Relaxed crystal structures

LiYbAlF6 (P-31c), relaxed in r2SCAN:
{"group": "P-31c", "cell": {"a": 5.019, "c": 9.845}, "sites": [["Li", "2c", "1/3", "2/3", 0.25], ["Yb", "2b", 0, 0, 0], ["Al", "2d", "2/3", "1/3", 0.25], ["F", "12i", 0.0287, 0.3797, 0.6453]]}

LiMgAlF6 (P42nm), relaxed in r2SCAN:
{"group": "P4_2nm", "cell": {"a": 4.53, "c": 8.768}, "sites": [["Li", "2a", 0, 0, 0], ["Mg", "2a", 0, 0, 0.3295], ["Al", "2a", 0, 0, 0.6666], ["F", "4c", 0.2165, 0.2165, 0.1687], ["F", "4c", 0.1886, 0.1886, 0.5119], ["F", "4c", 0.1924, 0.1924, 0.8175]]}

LiMgGaF6 (P42nm), relaxed in r2SCAN:
{"group": "P4_2nm", "cell": {"a": 4.594, "c": 8.948}, "sites": [["Li", "2a", 0, 0, 0], ["Mg", "2a", 0, 0, 0.3303], ["Ga", "2a", 0, 0, 0.6666], ["F", "4c", 0.208, 0.208, 0.1688], ["F", "4c", 0.1915, 0.1915, 0.5059], ["F", "4c", 0.1958, 0.1958, 0.8231]]}

LiZnAlF6 (P-31c), relaxed in r2SCAN:
{"group": "P-31c", "cell": {"a": 4.86, "c": 8.764}, "sites": [["Li", "2c", "1/3", "2/3", 0.25], ["Zn", "2b", 0, 0, 0], ["Al", "2d", "2/3", "1/3", 0.25], ["F", "12i", 0.0262, 0.3583, 0.6339]]}

LiMgAlF6 (P-31c), relaxed in r2SCAN:
{"group": "P-31c", "cell": {"a": 4.817, "c": 8.57}, "sites": [["Li", "2c", "1/3", "2/3", 0.25], ["Al", "2b", 0, 0, 0], ["Mg", "2d", "2/3", "1/3", 0.25], ["F", "12i", 0.0043, 0.3127, 0.6217]]}

LiMgGaF6 (P-31c), relaxed in r2SCAN:
{"group": "P-31c", "cell": {"a": 4.893, "c": 8.723}, "sites": [["Li", "2c", "1/3", "2/3", 0.25], ["Ga", "2b", 0, 0, 0], ["Mg", "2d", "2/3", "1/3", 0.25], ["F", "12i", 0.0037, 0.3215, 0.6248]]}

LiMgAlF6 (P312), relaxed in r2SCAN:
{"group": "P312", "cell": {"a": 4.812, "c": 4.289}, "sites": [["Al", "1a", 0, 0, 0], ["Mg", "1d", "1/3", "2/3", 0.5], ["Li", "1f", "2/3", "1/3", 0.5], ["F", "6l", 0.0035, 0.3124, 0.2435]]}

LiMgAlF6 (P2), relaxed in r2SCAN:
{"group": "P2", "cell": {"a": 4.792, "b": 8.32, "c": 4.362, "beta": 89.97}, "sites": [["Al", "1a", 0, 0, 0], ["Al", "1c", 0.5, 0.4819, 0], ["Mg", "1b", 0, 0.3336, 0.5], ["Mg", "1d", 0.5, 0.8151, 0.5], ["Li", "1d", 0.5, 0.1519, 0.5], ["Li", "1a", 0, 0.663, 0], ["F", "2e", 0.848, 0.1534, 0.2422], ["F", "2e", 0.8359, 0.8405, 0.2254], ["F", "2e", 0.3074, 0.9892, 0.2513], ["F", "2e", 0.3474, 0.6415, 0.234], ["F", "2e", 0.3446, 0.3334, 0.2489], ["F", "2e", 0.813, 0.4882, 0.2269]]}

LiMgAlF6 (R3), relaxed in r2SCAN:
{"group": "R3", "cell": {"a": 4.917, "c": 13.429}, "sites": [["Al", "3a", 0, 0, 0], ["Mg", "3a", 0, 0, 0.5029], ["Li", "3a", 0, 0, 0.3013], ["F", "9b", 0.2683, 0.3298, 0.0733], ["F", "9b", 0.7132, 0.6864, 0.9196]]}
